Relaxed structures: Fm-3m PbS(100) on I-43m Ca4Al6O13(100)

4 cells of PbS(100) on 1 of Ca4Al6O13(100), with [01-1] along [001]; the film is strained by +4.5% and +4.5% in the plane and −1.3% along its normal. The learned potential PET-MAD placed the film on the substrate, for up to three pairs of terminations. DFT then relaxed up to 6 Å on each side of the interface, with the rest of the substrate held and the rest of the film rigid, and the same atoms of each slab alone.

The interface (30 Al, 20 Ca, 65 O, 32 Pb and 32 S atoms), relaxed in r2SCAN+rVV10:
179
Lattice="8.7841 0 0 0 8.7841 0 0 0 60.48" pbc="T T F"
O 0.798 2.04 7.806
Ca 3.032 1.887 7.883
Al 0.293 3.564 8.376
O 1.289 4.854 8.809
O 4.991 1.2 8.903
Ca 7.353 1.173 9.005
O 7.483 3.464 8.965
O 5.714 5.687 9.465
O 3.197 3.094 9.63
Al 2.229 4.425 10.212
Al 6.621 4.373 10.185
Al 4.478 2.107 10.322
Al 4.611 6.43 10.479
O 8.444 0.33 10.654
O 3.149 5.717 10.98
O 5.654 3.172 11.063
O 7.582 5.138 11.443
O 3.624 1.178 11.544
O 1.282 3.696 11.508
O 5.221 7.58 11.566
Ca 1.317 1.418 11.653
Ca 7.533 7.421 11.672
Al 0.001 4.402 12.466
Al 4.389 8.777 12.557
Ca 5.776 3.036 13.325
Ca 2.992 5.713 13.33
O 0.766 5.644 13.444
O 5.582 0.815 13.529
O 8.02 3.184 13.466
O 3.183 7.943 13.512
O 1.229 1.229 13.914
O 7.555 7.555 13.914
Al 2.196 0 14.701
Al 6.588 0 14.701
Al 0 2.196 14.701
O 4.392 4.392 14.701
Al 0 6.588 14.701
O 7.555 1.229 15.488
O 1.229 7.555 15.488
O 3.163 0.787 15.931
O 0.787 3.163 15.931
O 7.997 5.621 15.931
O 5.621 7.997 15.931
Ca 3.043 3.043 16.051
Ca 5.742 5.742 16.051
Al 4.392 0 16.897
Al 0 4.392 16.897
Ca 7.434 1.349 17.744
Ca 1.349 7.434 17.744
O 5.179 1.229 17.864
O 7.555 3.605 17.864
O 1.229 5.179 17.864
O 3.605 7.555 17.864
O 3.163 3.163 18.306
O 5.621 5.621 18.306
O 0 0 19.093
Al 4.392 2.196 19.093
Al 2.196 4.392 19.093
Al 6.588 4.392 19.093
Al 4.392 6.588 19.093
O 5.621 3.163 19.88
O 3.163 5.621 19.88
O 3.605 1.229 20.323
O 1.229 3.605 20.323
O 7.555 5.179 20.323
O 5.179 7.555 20.323
Ca 1.349 1.349 20.443
Ca 7.434 7.434 20.443
Al 4.392 0 21.289
Al 0 4.392 21.289
Ca 5.742 3.043 22.136
Ca 3.043 5.742 22.136
O 5.621 0.787 22.256
O 7.997 3.163 22.256
O 0.787 5.621 22.256
O 3.163 7.997 22.256
O 1.229 1.229 22.698
O 7.555 7.555 22.698
Al 2.196 0 23.485
Al 6.588 0 23.485
Al 0 2.196 23.485
O 4.392 4.392 23.485
Al 0 6.588 23.485
O 7.555 1.229 24.272
O 1.229 7.555 24.272
O 3.175 0.761 24.715
O 0.776 3.193 24.714
O 5.597 7.914 24.675
Ca 3.028 3.012 24.791
O 8.022 5.662 24.752
Ca 5.796 5.679 24.94
Al 0.034 4.428 25.708
Al 4.388 8.711 25.658
Ca 1.228 7.446 26.468
O 5.142 1.132 26.645
Ca 7.443 1.46 26.561
O 7.543 3.765 26.686
O 1.244 5.18 26.727
O 3.575 7.474 26.654
O 3.292 3.331 27.009
O 5.709 5.748 27.394
O 0.282 0.302 27.47
Al 4.332 2.161 27.811
Al 4.17 6.342 27.768
Al 2.16 4.31 27.929
Al 6.658 4.41 28.053
O 5.687 3.049 28.484
O 3.075 5.582 28.846
O 1.255 3.302 28.991
Ca 1.379 1.013 29.155
O 3.694 1.31 29.207
O 7.592 4.786 29.521
Al 8.699 3.537 30.034
Ca 5.707 1.848 30.269
O 8.014 1.943 30.312
Pb 3.001 5.748 31.402
S 1.367 8.159 31.684
Pb 7.242 5.852 31.752
S 5.31 3.98 32.097
S 0.826 4.131 32.06
S 5.573 8.484 32.081
Pb 3.215 1.308 32.213
Pb 8.119 1.151 32.439
S 3.014 1.288 34.984
Pb 5.311 3.877 34.968
S 7.434 5.817 34.979
S 2.766 5.984 34.992
Pb 5.284 8.318 35.035
Pb 0.757 3.988 35.084
Pb 1.006 8.021 35.079
S 7.046 1.711 35.206
Pb 2.999 1.616 37.97
Pb 7.391 1.616 37.97
S 0.803 3.812 37.97
S 5.195 3.812 37.97
Pb 2.999 6.008 37.97
Pb 7.391 6.008 37.97
S 0.803 8.204 37.97
S 5.195 8.204 37.97
S 2.999 1.616 40.903
S 7.391 1.616 40.903
Pb 0.803 3.812 40.903
Pb 5.195 3.812 40.903
S 2.999 6.008 40.903
S 7.391 6.008 40.903
Pb 0.803 8.204 40.903
Pb 5.195 8.204 40.903
Pb 2.999 1.616 43.836
Pb 7.391 1.616 43.836
S 0.803 3.812 43.836
S 5.195 3.812 43.836
Pb 2.999 6.008 43.836
Pb 7.391 6.008 43.836
S 0.803 8.204 43.836
S 5.195 8.204 43.836
S 2.999 1.616 46.769
S 7.391 1.616 46.769
Pb 0.803 3.812 46.769
Pb 5.195 3.812 46.769
S 2.999 6.008 46.769
S 7.391 6.008 46.769
Pb 0.803 8.204 46.769
Pb 5.195 8.204 46.769
Pb 2.999 1.623 49.885
Pb 7.391 1.623 49.885
S 0.814 3.733 49.92
S 5.206 3.733 49.92
Pb 2.999 6.015 49.885
Pb 7.391 6.015 49.885
S 0.814 8.125 49.92
S 5.206 8.125 49.92
S 3 1.406 52.624
S 7.392 1.406 52.624
S 3 5.798 52.624
S 7.392 5.798 52.624
Pb 0.819 3.956 52.651
Pb 5.211 3.956 52.651
Pb 0.819 8.348 52.651
Pb 5.211 8.348 52.651

The strained slab of Fm-3m PbS(100) alone (32 Pb and 32 S atoms), relaxed in r2SCAN+rVV10:
64
Lattice="8.7841 0 0 0 8.7841 0 0 0 33.6" pbc="T T F"
Pb 3.016 1.389 6.562
Pb 7.409 1.823 6.562
S 0.591 3.799 6.592
S 5.443 3.804 6.592
Pb 7.409 5.781 6.562
Pb 3.017 6.216 6.562
S 1.05 8.197 6.593
S 4.984 8.192 6.593
S 7.407 1.483 9.298
S 3.019 1.728 9.299
Pb 0.922 3.803 9.338
Pb 5.111 3.804 9.338
S 3.016 5.876 9.299
S 7.41 6.12 9.299
Pb 0.717 8.196 9.338
Pb 5.312 8.195 9.338
Pb 3.011 1.61 12.411
Pb 7.403 1.61 12.411
S 0.815 3.806 12.411
S 5.207 3.806 12.411
Pb 3.011 6.002 12.411
Pb 7.403 6.002 12.411
S 0.815 8.198 12.411
S 5.207 8.198 12.411
S 3.011 1.61 15.344
S 7.403 1.61 15.344
Pb 0.815 3.806 15.344
Pb 5.207 3.806 15.344
S 3.011 6.002 15.344
S 7.403 6.002 15.344
Pb 0.815 8.198 15.344
Pb 5.207 8.198 15.344
Pb 3.011 1.61 18.277
Pb 7.403 1.61 18.277
S 0.815 3.806 18.277
S 5.207 3.806 18.277
Pb 3.011 6.002 18.277
Pb 7.403 6.002 18.277
S 0.815 8.198 18.277
S 5.207 8.198 18.277
S 3.011 1.61 21.21
S 7.403 1.61 21.21
Pb 0.815 3.806 21.21
Pb 5.207 3.806 21.21
S 3.011 6.002 21.21
S 7.403 6.002 21.21
Pb 0.815 8.198 21.21
Pb 5.207 8.198 21.21
Pb 3.011 1.617 24.326
Pb 7.403 1.617 24.326
Pb 3.011 6.01 24.326
Pb 7.403 6.01 24.326
S 0.826 3.727 24.361
S 5.218 3.727 24.361
S 0.826 8.12 24.361
S 5.218 8.12 24.361
S 3.012 1.401 27.065
S 7.404 1.401 27.065
Pb 0.831 3.951 27.091
Pb 5.223 3.951 27.091
S 3.012 5.793 27.065
S 7.404 5.793 27.065
Pb 0.831 8.343 27.091
Pb 5.223 8.343 27.091
